Relaxed crystal structures

InVO2 (C2/m), relaxed in r2SCAN:
{"group": "C2/m", "cell": {"a": 5.024, "b": 3.082, "c": 6.912, "beta": 103.87}, "sites": [["In", "2a", 0, 0, 0], ["V", "2d", 0, 0.5, 0.5], ["O", "4i", 0.1135, 0, 0.3472]]}

V7Ge (Pm-3), relaxed in PBEsol:
{"group": "Pm-3", "cell": {"a": 4.706}, "sites": [["V", "1a", 0, 0, 0], ["V", "6f", 0.2438, 0, 0.5], ["Ge", "1b", 0.5, 0.5, 0.5]]}

V6AlSn (Pm-3), no spin, relaxed in r2SCAN:
{"group": "Pm-3", "cell": {"a": 4.861}, "sites": [["V", "6f", 0.2356, 0, 0.5], ["Al", "1a", 0, 0, 0], ["Sn", "1b", 0.5, 0.5, 0.5]]}

VFe2B4 (Immm), relaxed in PBEsol:
{"group": "Immm", "cell": {"a": 2.934, "b": 2.94, "c": 12.492}, "sites": [["V", "2a", 0, 0, 0], ["Fe", "4j", 0.5, 0, 0.1848], ["B", "4i", 0, 0, 0.4308], ["B", "4j", 0.5, 0, 0.353]]}
